Relaxed point defects in Na2ZnGeO4 (I-4)

Each is one defect in a periodic cell, named by the atoms that it adds and removes. Nearby atoms may have rearranged, and its site needn't be the most stable one. Unless it was free, the lattice is the bulk crystal's, which may come from another functional.

One O vacancy (Ge8Na16O31Zn8, charge +2), relaxed in r2SCAN:
63
Lattice="-10.3354 0 0 0 -10.3354 0 -5.1677 -5.1677 7.7796" pbc="T T T"
Zn -2.612 -2.513 0.121
Na -5.062 -9.944 0.232
Na -5.267 -5.196 0.152
O -6.703 -1.274 0.47
O -8.649 -9.247 0.75
O -1.66 -6.243 0.844
O -3.544 -3.963 1.021
O -8.775 -4.157 1.06
O -3.383 -9.028 1.214
O -6.864 -6.489 1.222
O -1.596 -1.172 1.154
Ge -7.642 -10.437 1.568
Na -10.345 -7.693 1.716
Na -10.386 -2.786 1.8
Ge -2.569 -5.156 1.927
Ge -2.507 -10.287 2.076
Na -5.043 -7.702 2.074
Ge -7.82 -5.254 2.079
Na -5.061 -2.627 2.194
O -6.413 -9.587 2.511
O -8.75 -11.426 2.554
O -3.71 -6.097 2.906
O -11.714 -4.268 2.893
O -6.624 -4.242 2.914
O -11.556 -9.37 2.962
O -8.998 -6.189 3.044
O -3.648 -11.223 3.058
Zn -10.293 -10.713 3.389
Na -7.574 -7.847 3.528
Zn -5.165 -5.181 3.844
Na -7.738 -12.907 3.934
Zn -5.195 -10.346 3.885
Na -12.839 -2.64 3.943
Na -12.832 -7.702 3.999
Zn -10.386 -5.174 3.993
O -11.114 -11.727 4.762
O -6.144 -6.607 4.775
O -4.298 -3.704 4.773
O -6.155 -11.666 4.934
O -4.295 -8.916 4.857
O -9.358 -3.769 4.899
O -11.439 -6.344 5.183
Na -12.856 -10.361 5.524
Na -7.774 -5.222 5.688
Ge -10.288 -12.909 5.813
Ge -5.182 -12.893 5.798
Ge -5.244 -7.743 5.794
Na -13.116 -5.007 5.958
Na -7.623 -10.473 6.343
Ge -10.854 -7.129 6.621
O -11.531 -13.788 6.716
O -14.283 -11.97 6.695
O -6.349 -13.843 6.753
O -11.553 -8.729 6.794
O -6.433 -8.605 6.8
O -14.398 -6.863 6.795
O -9.2 -11.993 6.87
O -9.222 -6.657 7.016
Na -5.133 -10.329 7.607
Zn -12.893 -12.842 7.727
Zn -13.17 -8.008 7.745
Na -5.264 -5.202 7.72
Zn -7.732 -12.936 7.778

One O vacancy (Ge8Na16O31Zn8, charge +1, atomic moments summing to 0.4 μB), loosely relaxed in r2SCAN:
63
Lattice="-10.3354 0 0 0 -10.3354 0 -5.1677 -5.1677 7.7796" pbc="T T T"
Zn -2.547 -7.789 0.023
Zn -8.038 -2.798 0.009
Na -5.251 -5.183 0.062
Zn -2.616 -2.553 0.076
Na -5.06 -9.973 0.252
O -6.72 -1.26 0.45
O -8.629 -9.228 0.711
O -1.638 -6.276 0.884
O -3.546 -3.991 1.003
O -6.863 -6.415 1.142
O -8.817 -4.102 1.125
O -1.634 -1.199 1.072
O -3.364 -9.062 1.233
Ge -7.659 -10.423 1.576
Na -10.313 -7.752 1.785
Ge -2.569 -5.17 1.927
Na -5.084 -7.69 2.033
Na -10.395 -2.644 2.004
Ge -2.458 -10.33 2.086
Ge -7.818 -5.236 2.072
Na -5.064 -2.629 2.167
O -8.776 -11.402 2.526
O -6.392 -9.572 2.476
O -3.723 -6.106 2.895
O -11.726 -4.271 2.898
O -6.618 -4.235 2.918
O -3.644 -11.253 3.044
O -11.554 -9.409 2.985
O -8.976 -6.192 3.037
Na -7.715 -7.96 3.689
Zn -5.192 -10.35 3.847
Zn -10.008 -10.343 3.797
Zn -5.167 -5.187 3.846
Na -7.764 -12.89 3.901
Na -12.847 -7.732 3.954
Zn -10.381 -5.185 3.976
Na -12.827 -2.635 3.964
O -11.07 -11.732 4.737
O -6.157 -6.63 4.74
O -4.295 -8.93 4.839
O -4.284 -3.723 4.787
O -6.142 -11.692 4.892
O -9.348 -3.791 4.895
O -11.463 -6.355 5.151
Na -12.837 -10.354 5.479
Na -7.766 -5.235 5.696
Ge -10.276 -12.914 5.8
Ge -5.176 -12.897 5.791
Ge -5.253 -7.757 5.767
Na -13.113 -5.019 5.995
Na -7.69 -10.467 6.191
Ge -10.876 -7.156 6.58
O -11.519 -13.795 6.709
O -14.286 -11.948 6.674
O -6.452 -8.642 6.739
O -6.333 -13.852 6.752
O -11.619 -8.729 6.796
O -14.421 -6.86 6.765
O -9.183 -12.033 6.889
O -9.247 -6.688 6.985
Na -5.149 -10.309 7.642
Zn -12.886 -12.829 7.704
Na -5.249 -5.214 7.765

One Ge vacancy (Ge7Na16O32Zn8, charge -4), relaxed in r2SCAN:
63
Lattice="-10.3354 0 0 0 -10.3354 0 -5.1677 -5.1677 7.7796" pbc="T T T"
Zn -2.64 -7.9 0.017
Zn -7.7 -7.606 0.022
Na -0.157 -10.418 0.192
Na -10.183 -5.084 0.202
O -8.675 -9.145 0.769
O -1.672 -6.349 0.755
O -3.548 -3.947 0.941
O -6.791 -1.207 0.929
O -3.532 -9.189 1.125
O -6.803 -6.308 1.119
O -8.65 -3.877 1.325
O -1.687 -1.286 1.33
Ge -7.757 -10.302 1.785
Ge -2.58 -5.196 1.784
Na -5.166 -7.747 1.921
Na -10.335 -2.582 1.93
Na -5.176 -2.582 1.934
Na -10.33 -7.751 1.995
Ge -2.611 -10.331 2.108
Ge -7.723 -5.167 2.103
O -9.042 -11.233 2.566
O -11.623 -4.273 2.563
O -6.613 -9.373 2.76
O -3.721 -6.126 2.761
O -11.709 -9.371 2.972
O -8.955 -6.128 2.973
O -3.771 -11.243 3.125
O -6.564 -4.255 3.122
Na -7.842 -12.774 3.679
Na -2.492 -2.722 3.662
Zn -5.318 -10.269 3.86
Zn -5.018 -5.229 3.859
Zn -10.229 -10.325 3.952
Zn -10.44 -5.176 3.951
Na -12.446 -7.939 4.667
Na -8.227 -7.581 4.67
O -11.288 -11.847 4.77
O -4.304 -8.913 4.824
O -6.027 -6.596 4.812
O -9.385 -3.653 4.776
O -6.137 -11.785 4.851
O -4.196 -3.715 4.851
O -9.049 -9.502 5.07
O -11.606 -6.028 5.06
Na -13.082 -10.555 5.477
Na -7.589 -4.953 5.456
Ge -10.34 -12.918 5.826
Ge -5.168 -12.918 5.822
Ge -5.167 -7.75 5.848
Na -7.523 -10.51 6.2
Na -13.132 -5.001 6.176
O -12.073 -9.027 6.606
O -8.592 -6.477 6.597
O -6.305 -13.887 6.79
O -14.371 -11.951 6.797
O -11.5 -13.785 6.851
O -9.188 -12.056 6.865
O -6.239 -8.696 6.905
O -14.428 -6.795 6.897
Na -10.145 -9.834 7.001
Na -10.521 -5.672 6.994
Zn -12.907 -7.854 7.721
Zn -7.769 -7.642 7.728

One Ge vacancy (Ge7Na16O32Zn8, charge -3, atomic moments summing to 0.9 μB), relaxed in r2SCAN:
63
Lattice="-10.3354 0 0 0 -10.3354 0 -5.1677 -5.1677 7.7796" pbc="T T T"
Zn -2.643 -7.892 0.007
Zn -7.695 -7.612 0.011
Na -0.137 -10.412 0.195
Na -10.2 -5.089 0.196
O -8.658 -9.151 0.781
O -1.684 -6.349 0.772
O -3.557 -3.962 0.972
O -6.782 -1.2 0.967
O -3.556 -9.228 1.058
O -6.778 -6.274 1.058
O -8.622 -3.876 1.256
O -1.711 -1.29 1.264
Ge -7.755 -10.297 1.818
Ge -2.58 -5.204 1.816
Na -5.168 -7.751 1.921
Na -10.334 -7.747 1.898
Na -10.333 -2.582 1.932
Na -5.171 -2.579 2.013
Ge -2.62 -10.336 2.072
Ge -7.714 -5.164 2.068
O -9.04 -11.21 2.632
O -11.624 -4.293 2.621
O -6.644 -9.356 2.825
O -3.691 -6.146 2.822
O -11.715 -9.364 2.923
O -8.95 -6.135 2.925
O -3.766 -11.232 3.114
O -6.569 -4.267 3.112
Na -2.501 -2.715 3.681
Na -7.834 -2.455 3.693
Zn -5.308 -10.268 3.877
Zn -5.027 -5.232 3.873
Zn -10.269 -10.298 3.955
Zn -10.405 -5.204 3.953
Na -12.523 -7.881 4.56
Na -8.148 -7.624 4.563
O -11.288 -11.833 4.772
O -4.3 -8.912 4.843
O -6.032 -6.591 4.839
O -9.385 -3.674 4.778
O -6.139 -11.782 4.857
O -4.198 -3.718 4.855
O -9.149 -9.445 5.135
O -11.524 -6.064 5.129
Na -13.075 -10.531 5.479
Na -7.595 -4.976 5.477
Ge -10.337 -12.919 5.811
Ge -5.168 -12.919 5.827
Ge -5.166 -7.75 5.864
Na -7.552 -10.494 6.191
Na -13.117 -5.007 6.181
O -12.02 -8.934 6.528
O -8.646 -6.572 6.531
O -6.305 -13.889 6.797
O -11.496 -13.786 6.836
O -9.177 -12.051 6.833
O -14.367 -11.949 6.799
O -6.255 -8.699 6.901
O -14.414 -6.798 6.9
Na -10.203 -9.934 7.106
Na -10.468 -5.572 7.097
Zn -12.875 -7.817 7.71
Zn -7.792 -7.682 7.719

One interstitial O atom (Ge8Na16O33Zn8, charge -2), relaxed in r2SCAN:
65
Lattice="-10.3354 0 0 0 -10.3354 0 -5.1677 -5.1677 7.7796" pbc="T T T"
Na -0.104 -10.367 0.14
Na -10.264 -5.112 0.066
O -8.727 -9.079 0.915
O -1.588 -6.428 0.931
O -3.608 -9.185 0.978
O -6.726 -6.305 0.981
O -6.915 -1.118 1.018
O -8.553 -3.932 1.084
O -1.819 -1.23 1.062
O -3.386 -4.035 1.296
Na -10.369 -2.61 1.75
Ge -7.858 -10.27 1.916
Ge -2.666 -10.31 1.985
Na -5.167 -7.759 2.016
Na -10.327 -7.745 1.961
Ge -2.416 -5.291 2.029
Ge -7.679 -5.186 1.986
Na -5.169 -2.565 2.123
O -9.107 -11.201 2.782
O -11.779 -9.362 2.861
O -8.88 -6.155 2.856
O -11.477 -4.385 2.881
O -6.728 -9.356 2.957
O -3.557 -6.254 3.021
O -6.532 -4.305 3.038
O -3.784 -11.189 3.062
Na -2.524 -2.713 3.585
Na -7.83 -2.517 3.654
Zn -5.315 -10.301 3.905
Zn -4.978 -5.218 3.852
Zn -10.433 -10.319 3.963
Zn -10.169 -5.254 4.081
Na -7.831 -7.701 4.185
Na -12.834 -7.858 4.285
O -11.319 -11.853 4.81
O -5.959 -6.586 4.829
O -6.162 -11.806 4.858
O -9.307 -3.68 4.9
O -4.174 -3.731 4.873
O -9.455 -9.058 5.008
O -4.367 -8.995 4.978
O -11.273 -6.444 5.106
Na -13.061 -10.516 5.536
Na -7.5 -4.995 5.486
Ge -10.328 -12.91 5.841
Ge -5.162 -12.926 5.826
Na -7.753 -10.343 5.92
Ge -5.217 -7.758 5.93
Ge -10.308 -7.745 5.964
O -8.752 -6.676 6.004
Na -12.954 -5.151 6.018
O -11.889 -8.775 6.215
O -11.474 -13.853 6.826
O -6.317 -13.867 6.798
O -14.343 -11.963 6.778
O -9.195 -11.94 6.822
O -6.425 -8.642 6.896
O -14.391 -6.853 6.931
Na -10.249 -5.385 7.561
Na -10.338 -10.074 7.723
Zn -12.744 -7.814 7.669
Zn -8.067 -7.661 7.692
Zn -7.794 -12.962 7.764
Zn -12.877 -12.851 7.764
O -10.13 -7.761 7.763

One interstitial O atom (Ge8Na16O33Zn8, charge -1, atomic moments summing to 0.9 μB), relaxed in r2SCAN:
65
Lattice="-10.3354 0 0 0 -10.3354 0 -5.1677 -5.1677 7.7796" pbc="T T T"
Na -10.289 -5.141 0.043
Na -0.096 -10.366 0.108
O -8.72 -9.109 0.932
O -3.58 -9.198 0.986
O -1.584 -6.442 0.964
O -6.763 -6.313 0.983
O -6.908 -1.166 1.016
O -3.43 -4.098 1.129
O -8.625 -3.961 1.086
O -1.768 -1.239 1.084
Ge -7.832 -10.294 1.918
Na -10.366 -2.605 1.856
Ge -2.65 -10.329 1.995
Na -10.323 -7.765 1.97
Na -5.164 -7.761 1.98
Ge -2.469 -5.29 1.99
Ge -7.707 -5.188 1.986
Na -5.156 -2.561 2.091
O -9.063 -11.216 2.818
O -11.779 -9.374 2.891
O -6.683 -9.376 2.928
O -8.884 -6.145 2.912
O -11.591 -4.335 2.876
O -3.779 -11.221 3.044
O -3.605 -6.226 3.001
O -6.543 -4.283 2.996
Na -2.534 -2.674 3.726
Na -7.805 -2.517 3.714
Zn -10.411 -10.334 3.937
Zn -5.282 -10.311 3.908
Zn -5.028 -5.214 3.853
Zn -10.239 -5.197 3.994
Na -7.816 -7.757 4.121
Na -12.848 -7.827 4.23
O -6.016 -6.591 4.819
O -11.306 -11.81 4.855
O -6.156 -11.785 4.872
O -9.345 -3.695 4.886
O -4.201 -3.744 4.864
O -9.463 -9.048 5.014
O -4.326 -8.977 4.95
O -11.234 -6.462 5.063
Na -7.528 -4.976 5.479
Na -13.03 -10.471 5.614
Ge -5.167 -12.927 5.824
Ge -10.331 -12.91 5.852
Na -7.752 -10.365 5.939
Ge -10.334 -7.758 5.925
Ge -5.21 -7.755 5.885
Na -12.958 -5.149 5.968
O -8.695 -6.732 6.088
O -11.823 -8.75 6.398
O -11.496 -13.855 6.81
O -6.328 -13.873 6.783
O -14.337 -11.974 6.77
O -9.187 -11.967 6.837
O -6.391 -8.667 6.857
O -14.389 -6.823 6.864
Na -10.289 -5.279 7.615
Na -10.364 -10.143 7.692
Zn -12.875 -7.792 7.718
Zn -7.915 -7.73 7.748
O -9.947 -7.504 7.692
Zn -7.774 -12.974 7.776
Zn -12.897 -12.871 7.769

One interstitial Zn atom (Ge8Na16O32Zn9, charge +2), relaxed in r2SCAN:
65
Lattice="-10.3354 0 0 0 -10.3354 0 -5.1677 -5.1677 7.7796" pbc="T T T"
Zn -7.795 -2.54 0.036
Na -10.342 -0.031 0.017
Na -5.208 -10.349 0.238
Zn -2.654 -2.501 0.153
O -6.89 -6.338 0.834
O -1.564 -6.107 0.844
O -3.398 -9.111 0.906
O -8.808 -4.048 0.936
O -8.714 -9.184 1.011
Zn -10.69 -4.361 1.049
O -3.608 -3.949 1.086
O -1.576 -1.189 1.14
O -6.904 -1.268 1.197
Na -5.148 -7.742 1.637
Ge -2.547 -10.268 1.949
Na -10.391 -7.745 1.865
Ge -7.814 -5.252 1.87
Ge -2.7 -5.193 1.937
Ge -7.76 -10.284 2.027
Na -5.204 -2.629 2.07
Na -10.455 -2.188 2.693
O -3.779 -11.212 2.819
O -6.497 -9.288 2.798
O -3.771 -6.251 2.837
O -9.047 -6.125 2.797
O -6.631 -4.365 2.836
O -11.696 -4.239 2.763
O -11.774 -9.303 2.954
O -8.837 -11.053 3.212
Na -7.692 -2.612 3.749
Zn -5.168 -10.293 3.775
Na -7.795 -7.727 3.842
Zn -5.267 -5.376 3.828
Na -2.661 -12.855 3.936
Zn -10.396 -10.129 4.018
Zn -10.313 -5.19 3.977
Na -12.992 -7.79 4.116
O -4.268 -3.923 4.649
O -6.049 -11.79 4.81
O -11.231 -11.736 4.848
O -9.402 -3.676 4.765
O -9.398 -8.813 5.013
O -6.188 -6.655 5.002
O -11.296 -6.503 4.964
O -4.35 -9.07 5.11
Na -7.949 -10.488 5.483
Ge -5.131 -13.091 5.653
Ge -10.311 -12.912 5.839
Ge -10.359 -7.656 5.949
Na -12.921 -5.129 5.859
Na -7.814 -5.132 5.929
Na -12.82 -10.394 5.956
Ge -5.182 -7.746 5.965
O -14.184 -12.196 6.504
Na -5.295 -10.584 6.586
O -6.298 -13.879 6.729
O -14.278 -6.764 6.747
O -11.434 -13.893 6.801
O -9.146 -11.969 6.801
O -11.569 -8.629 6.821
O -9.19 -6.738 6.922
O -6.238 -8.638 7.151
Zn -12.929 -13.019 7.733
Zn -7.66 -12.864 7.689
Na -10.343 -10.275 7.734

One interstitial Ge atom (Ge9Na16O32Zn8, charge +4), loosely relaxed in r2SCAN:
65
Lattice="-10.3354 0 0 0 -10.3354 0 -5.1677 -5.1677 7.7796" pbc="T T T"
Na -10.331 -10.348 0.44
O -3.396 -9.295 0.796
O -6.945 -1.052 0.785
O -1.667 -6.464 0.926
O -8.684 -3.893 0.914
O -8.672 -9.001 1.133
O -1.657 -1.346 1.14
O -6.391 -6.048 1.219
O -3.94 -4.296 1.209
Na -5.177 -2.228 1.62
Na -5.12 -8.111 1.703
Ge -2.572 -10.373 1.941
Ge -7.761 -10.311 1.935
Ge -2.535 -5.326 1.899
Ge -7.805 -5.019 1.892
Na -10.366 -7.725 2.028
Na -10.302 -2.628 2.046
Ge -5.167 -5.163 2.239
O -8.881 -6.049 2.777
O -11.788 -4.297 2.778
O -8.933 -11.275 2.853
O -3.796 -11.24 2.883
O -11.74 -9.404 2.861
O -6.54 -9.45 2.885
O -3.881 -6.213 2.896
O -6.459 -4.108 2.869
Na -7.812 -7.796 3.74
Na -2.527 -2.553 3.747
Zn -10.333 -5.172 3.797
Zn -5.172 -10.353 3.899
Zn -10.332 -10.336 3.851
Na -7.709 -12.829 4.032
Na -12.944 -7.845 4.043
O -11.225 -6.56 4.771
O -9.434 -3.777 4.753
O -11.252 -11.703 4.94
O -9.413 -8.971 4.948
O -6.301 -6.61 4.936
O -4.041 -3.734 4.938
O -6.02 -11.723 4.987
O -4.318 -8.953 4.954
Zn -5.164 -5.176 5.356
Na -12.994 -10.353 5.672
Na -7.68 -10.327 5.686
Ge -10.267 -12.92 5.772
Ge -10.399 -7.761 5.787
Ge -5.317 -7.828 5.844
Ge -5.017 -12.858 5.862
Na -8.005 -5.207 5.885
Na -12.665 -5.142 5.889
O -8.956 -12.05 6.6
O -11.717 -8.633 6.602
O -14.521 -6.653 6.637
O -6.146 -14.035 6.655
O -11.358 -13.766 6.905
O -14.219 -11.927 6.866
O -6.443 -8.755 6.859
O -9.321 -6.926 6.943
Na -10.342 -10.346 7.019
Zn -7.644 -13.062 7.607
Zn -13.035 -7.626 7.609
Zn -12.929 -13.062 7.667
Zn -7.726 -7.62 7.667
Na -5.175 -10.347 7.762
Na -10.339 -5.164 7.755

One interstitial Ge atom (Ge9Na16O32Zn8, charge +2), loosely relaxed in r2SCAN:
65
Lattice="-10.3354 0 0 0 -10.3354 0 -5.1677 -5.1677 7.7796" pbc="T T T"
Zn -2.597 -7.869 0.003
Na -10.356 -10.348 0.101
Zn -7.732 -7.671 0.099
Na -10.3 -5.172 0.091
O -3.463 -4.132 0.476
Ge -5.012 -2.743 0.602
O -6.818 -1.093 0.706
O -1.679 -6.415 0.943
O -8.66 -9.132 1.008
O -8.641 -3.98 1.023
O -3.526 -9.163 1.131
O -1.67 -1.209 1.071
O -6.794 -6.331 1.185
Ge -2.646 -5.171 1.739
Na -10.334 -7.773 1.828
Ge -7.694 -10.358 1.85
Ge -2.571 -10.351 2.047
Na -10.293 -2.596 1.972
Na -5.172 -7.771 2.05
Ge -7.785 -5.141 2.063
O -3.881 -5.974 2.704
O -11.833 -4.192 2.666
O -8.844 -11.331 2.794
O -6.492 -9.49 2.816
O -11.654 -9.394 2.875
O -9.046 -6.123 2.856
O -3.659 -11.246 3.126
O -6.771 -4.244 3.216
Na -5.322 -2.497 3.17
Na -7.721 -7.801 3.638
Na -2.599 -7.661 3.596
Zn -10.498 -5.177 3.724
Zn -10.237 -10.371 3.771
Zn -5.167 -5.18 3.924
Zn -5.153 -10.259 3.978
Na -12.823 -2.648 3.959
Na -7.902 -12.812 4.202
O -9.337 -8.913 4.797
O -4.116 -8.836 4.792
O -11.352 -6.59 4.846
O -6.117 -6.641 4.792
O -9.563 -3.874 4.814
O -11.204 -11.68 4.863
O -4.258 -3.714 4.878
O -6.059 -11.712 4.972
Na -7.682 -5.089 5.48
Na -12.992 -10.419 5.596
Ge -10.333 -7.761 5.64
Ge -10.36 -12.951 5.771
Ge -5.108 -7.732 5.754
Ge -5.149 -12.915 5.947
Na -7.733 -10.304 5.98
Na -12.931 -5.128 6.026
O -9.041 -12.122 6.621
O -6.218 -8.729 6.715
O -6.336 -13.921 6.795
O -11.56 -13.752 6.791
O -14.353 -6.766 6.761
O -14.306 -11.962 6.859
O -9.287 -6.957 6.938
O -11.299 -8.622 6.95
Na -10.409 -10.676 7.606
Na -10.278 -15.317 7.709
Zn -7.481 -7.718 7.69
Zn -13.048 -7.741 7.778

One interstitial Ge atom (Ge9Na16O32Zn8, charge +3, atomic moments summing to 0.8 μB), loosely relaxed in r2SCAN:
65
Lattice="-10.3354 0 0 0 -10.3354 0 -5.1677 -5.1677 7.7796" pbc="T T T"
Zn -7.727 -7.8 0.019
Zn -2.602 -2.545 0.016
Na -10.333 -10.343 0.373
O -3.341 -9.34 0.686
O -6.996 -1.003 0.681
O -1.616 -6.444 0.798
O -8.726 -3.912 0.789
O -8.697 -8.985 1.163
O -1.636 -1.361 1.163
O -6.395 -6.056 1.347
O -3.942 -4.296 1.347
Na -5.073 -8.073 1.601
Na -5.255 -2.267 1.587
Ge -7.798 -4.947 1.847
Ge -2.566 -10.366 1.914
Ge -7.767 -10.315 1.913
Ge -2.536 -5.399 1.853
Na -10.383 -7.687 2.017
Na -10.283 -2.658 2.016
Ge -5.174 -5.166 2.552
O -3.752 -6.455 2.71
O -8.899 -5.979 2.733
O -11.765 -4.363 2.726
O -6.587 -3.869 2.685
O -3.821 -11.223 2.823
O -6.509 -9.459 2.821
O -8.909 -11.287 2.862
O -11.757 -9.393 2.859
Na -7.777 -7.74 3.624
Na -2.555 -2.609 3.624
Zn -10.334 -10.34 3.844
Zn -10.335 -5.171 3.802
Zn -5.168 -10.343 3.889
Na -7.718 -12.847 4.116
Na -12.95 -7.836 4.116
O -11.276 -11.755 4.857
O -9.393 -8.924 4.859
O -11.215 -6.523 4.861
O -9.453 -3.821 4.861
O -5.978 -11.718 5.006
O -4.354 -8.968 5.003
O -6.374 -6.623 5.015
O -3.959 -3.727 5.015
Zn -5.163 -5.178 5.216
Na -12.986 -10.387 5.668
Na -7.686 -10.299 5.667
Ge -10.288 -12.895 5.788
Ge -10.381 -7.785 5.788
Ge -4.978 -12.859 5.887
Ge -5.353 -7.828 5.886
Na -8.008 -5.244 6.023
Na -12.662 -5.105 6.028
O -6.147 -14.04 6.603
O -8.969 -11.991 6.569
O -11.702 -8.689 6.566
O -14.521 -6.645 6.603
O -14.199 -11.922 6.903
O -6.47 -8.763 6.9
O -11.33 -13.675 7.012
O -9.342 -7.009 7.019
Na -10.335 -10.34 7.285
Zn -7.639 -13.032 7.554
Zn -13.032 -7.654 7.559
Na -5.172 -10.345 7.714
Na -10.335 -5.171 7.721

O in place of one Na atom (Ge8Na15O33Zn8, charge +1), relaxed in r2SCAN:
64
Lattice="-10.3354 0 0 0 -10.3354 0 -5.1677 -5.1677 7.7796" pbc="T T T"
Na -10.306 -5.188 0.039
O -0.705 -9.826 0.117
Zn -7.623 -7.766 0.141
Zn -2.786 -7.602 0.076
O -1.699 -0.457 0.464
O -6.851 -1.14 0.918
O -1.637 -6.351 0.968
O -8.607 -4.023 0.953
O -3.49 -3.962 0.968
O -6.717 -6.339 1.111
O -3.702 -8.909 1.168
O -8.545 -9.001 1.289
Na -5.214 -2.612 1.747
Na -10.251 -2.533 1.661
Na -10.341 -7.782 1.883
Ge -2.529 -5.133 1.916
Ge -7.767 -10.406 2.002
Ge -2.664 -10.081 1.965
Ge -7.704 -5.146 1.992
Na -5.265 -7.738 2.371
O -3.669 -11.354 2.667
O -11.646 -4.147 2.748
O -8.999 -11.345 2.882
O -8.908 -6.047 2.937
O -3.689 -6.042 2.894
O -11.77 -9.34 2.957
O -6.54 -4.202 2.965
O -6.586 -9.686 3.137
Na -7.827 -7.863 3.617
Na -7.773 -12.927 3.926
Zn -5.064 -10.563 3.916
Zn -10.351 -10.348 3.898
Zn -5.124 -5.188 3.895
Zn -10.365 -5.125 3.862
Na -2.583 -2.655 3.888
Na -12.937 -7.68 4.023
O -6.045 -6.774 4.647
O -11.332 -11.724 4.885
O -4.196 -9.107 4.881
O -9.402 -8.906 4.852
O -11.279 -6.501 4.92
O -9.402 -3.781 4.904
O -6.026 -11.938 5.014
O -4.175 -3.902 5.036
Na -7.661 -10.341 5.549
Na -7.761 -5.346 5.528
Ge -5.13 -7.84 5.745
Ge -10.346 -12.902 5.786
Ge -10.342 -7.725 5.794
Ge -5.058 -13.055 5.966
Na -12.88 -10.363 6.014
Na -12.934 -5.198 6.128
O -9.1 -11.91 6.602
O -14.287 -6.923 6.668
O -11.488 -13.813 6.793
O -11.447 -8.679 6.805
O -6.292 -8.709 6.79
O -9.146 -6.788 6.754
O -6.474 -14.008 6.885
O -14.339 -12.115 7
Zn -7.848 -7.935 7.491
Zn -12.908 -7.761 7.729
Na -10.3 -15.448 7.764
Na -10.287 -10.378 7.766

O in place of one Na atom (Ge8Na15O33Zn8, charge -1), loosely relaxed in r2SCAN:
64
Lattice="-10.3354 0 0 0 -10.3354 0 -5.1677 -5.1677 7.7796" pbc="T T T"
Zn -2.551 -7.813 -0.001
Zn -2.557 -2.564 0
Na -10.241 -5.221 0.08
Na -10.468 -10.11 0.424
O -8.475 -9.267 0.688
O -1.765 -6.215 0.744
O -3.589 -9.2 0.94
O -6.7 -1.208 0.857
O -3.564 -3.946 0.957
O -6.809 -6.333 1.073
O -8.653 -3.968 1.067
O -1.723 -1.202 1.154
Ge -7.63 -10.352 1.786
Na -5.214 -2.635 1.811
Ge -2.871 -10.461 1.943
Ge -2.603 -5.141 1.859
Na -5.146 -7.745 1.976
Ge -7.713 -5.132 2.032
Na -10.324 -2.571 1.972
O -8.824 -11.265 2.739
O -11.115 -9.07 2.668
O -6.537 -9.392 2.807
O -3.755 -6.089 2.831
O -11.734 -4.258 2.829
O -4.028 -11.4 2.88
O -6.495 -4.179 2.911
O -8.805 -6.005 3.101
O -12.377 -9.628 3.312
Na -7.791 -7.82 3.824
Na -12.892 -12.92 3.903
Na -7.719 -12.867 3.878
Zn -10.056 -10.247 3.859
Na -12.803 -7.586 3.882
Zn -10.371 -5.192 3.885
Zn -5.121 -5.166 3.903
Zn -5.26 -10.31 3.976
O -11.119 -11.672 4.708
O -6.09 -6.601 4.838
O -9.383 -3.741 4.827
O -4.253 -8.887 4.885
O -4.224 -3.745 4.882
O -6.167 -11.695 4.993
O -9.269 -8.963 5.099
O -11.247 -6.49 5.061
Na -12.841 -10.277 5.598
Na -7.739 -5.186 5.64
Ge -10.298 -12.862 5.741
Ge -5.164 -12.908 5.837
Ge -10.288 -7.739 5.901
Ge -5.166 -7.72 5.867
Na -13.055 -5.063 6.145
Na -7.683 -10.364 6.21
O -11.561 -13.722 6.63
O -6.348 -13.894 6.733
O -14.265 -11.922 6.666
O -9.163 -12.018 6.804
O -11.509 -8.703 6.777
O -9.101 -6.768 6.815
O -6.283 -8.66 6.88
O -14.38 -6.783 6.873
Na -10.374 -5.083 7.513
Zn -12.909 -12.807 7.756
Na -10.357 -10.368 7.762
Zn -12.935 -7.772 7.752

O in place of one Na atom (Ge8Na15O33Zn8, charge -3), relaxed in r2SCAN:
64
Lattice="-10.3354 0 0 0 -10.3354 0 -5.1677 -5.1677 7.7796" pbc="T T T"
Na -10.409 -10.147 0.19
Zn -2.33 -7.877 0.275
Na -5.094 -10.426 0.36
O -8.54 -9.082 0.83
O -1.601 -6.06 0.786
O -6.733 -6.249 0.903
O -8.643 -3.944 0.914
O -3.581 -3.931 0.864
O -1.703 -1.127 1.038
O -6.905 -1.193 1.135
O -3.695 -8.982 1.204
Na -10.049 -7.268 1.262
Na -10.444 -2.708 1.477
O -1.197 -8.851 1.689
Ge -2.556 -5.027 1.836
Ge -7.707 -5.101 1.863
Na -5.229 -2.656 1.863
Ge -7.825 -10.24 1.953
Ge -2.524 -10.145 2.004
Na -5.213 -7.607 2.08
O -4.001 -11.266 2.455
O -9.103 -11.138 2.818
O -8.861 -6.045 2.844
O -3.674 -5.993 2.841
O -6.658 -9.318 2.924
O -6.579 -4.168 2.881
O -11.758 -4.081 2.851
Na -2.426 -7.823 3.564
Zn -5.082 -10.272 3.701
Na -7.758 -12.738 3.831
Na -12.797 -12.506 3.785
O -12.38 -10.127 3.757
Zn -10.338 -5.101 3.757
Zn -5.089 -5.05 3.818
Zn -10.477 -10.332 3.968
Na -7.832 -7.748 4.001
O -6.08 -6.46 4.739
O -4.095 -3.616 4.697
O -5.989 -11.642 4.806
O -4.302 -8.778 4.775
O -11.297 -6.517 4.753
O -9.334 -3.755 4.768
O -9.484 -8.932 4.957
O -11.124 -11.728 5.309
Ge -5.075 -12.86 5.723
Na -12.883 -5.076 5.71
Na -7.701 -5.076 5.684
Ge -10.38 -7.644 5.781
Ge -5.193 -7.622 5.77
Na -13.071 -10.164 5.923
Ge -10.124 -13.026 5.957
Na -7.238 -10.493 6.403
O -6.288 -13.843 6.549
O -14.367 -6.67 6.749
O -9.18 -6.655 6.652
O -8.865 -12.149 6.837
O -14.234 -12.021 6.761
O -11.526 -8.51 6.827
O -6.398 -8.434 6.767
O -11.311 -14.021 6.854
Na -10.261 -10.369 7.343
Zn -12.702 -12.889 7.616
Zn -12.985 -7.62 7.758
Zn -7.856 -7.572 7.778
